Relaxed surfaces of ZrRh3B (Pm-3m)

Miller indices refer to the conventional cell with roughly a = 4.1 Å. A slab's termination, or an adsorbate's site, needn't be the most stable one. Unless it was free, the lattice is the bulk crystal's, which may come from another functional.

A (111) slab with S added as an adsorbate (B6Rh18SZr6), relaxed in RPBE with the first 19 atoms held:
31
Lattice="5.8805 0 0 0 10.1853 0 0 0 22.2021" pbc="T T F"
B 0 0.016 6.343
Rh 1.397 0.819 7.539
Rh 4.483 0.819 7.539
Rh 2.94 3.52 7.543
Rh 1.578 5.881 7.517
Rh 4.302 5.881 7.517
Rh 0 8.576 7.525
Zr 0 3.446 7.618
Zr 2.94 8.452 7.622
B 0 6.694 8.44
B 2.94 1.796 8.567
Rh 1.46 7.633 9.818
Rh 4.421 7.633 9.818
Zr 0 0 9.851
Rh 2.94 0 9.851
Rh 1.46 2.553 9.884
Rh 4.421 2.553 9.884
Rh 0 5.093 9.851
Zr 2.94 5.093 9.851
B 2.94 8.447 11.107
B 0 3.466 11.221
Rh 2.94 6.746 12.148
Zr 0 6.761 12.099
Rh 0 1.601 12.172
Zr 2.94 1.717 12.196
Rh 1.521 4.38 12.202
Rh 4.359 4.38 12.202
Rh 1.391 9.369 12.18
Rh 4.49 9.369 12.18
B 0 10.179 13.379
S 2.94 3.616 13.907

A (111) slab with S added as an adsorbate (B6Rh18SZr6), relaxed in RPBE with the first 19 atoms held:
31
Lattice="5.8805 0 0 0 10.1853 0 0 0 22.2021" pbc="T T F"
B 0 0.016 6.343
Rh 1.397 0.819 7.539
Rh 4.483 0.819 7.539
Rh 2.94 3.52 7.543
Rh 1.578 5.881 7.517
Rh 4.302 5.881 7.517
Rh 0 8.576 7.525
Zr 0 3.446 7.618
Zr 2.94 8.452 7.622
B 0 6.694 8.44
B 2.94 1.796 8.567
Rh 1.46 7.633 9.818
Rh 4.421 7.633 9.818
Zr 0 0 9.851
Rh 2.94 0 9.851
Rh 1.46 2.553 9.884
Rh 4.421 2.553 9.884
Rh 0 5.093 9.851
Zr 2.94 5.093 9.851
B 2.939 8.452 11.112
B 0 3.442 11.234
Zr 2.94 1.695 12.081
Zr 5.879 6.798 12.059
Rh 0 1.603 12.202
Rh 1.567 4.321 12.182
Rh 4.313 4.32 12.182
Rh 2.943 6.695 12.153
Rh 1.391 9.365 12.177
Rh 4.49 9.364 12.176
B 5.879 10.166 13.39
S 2.938 5.137 13.921
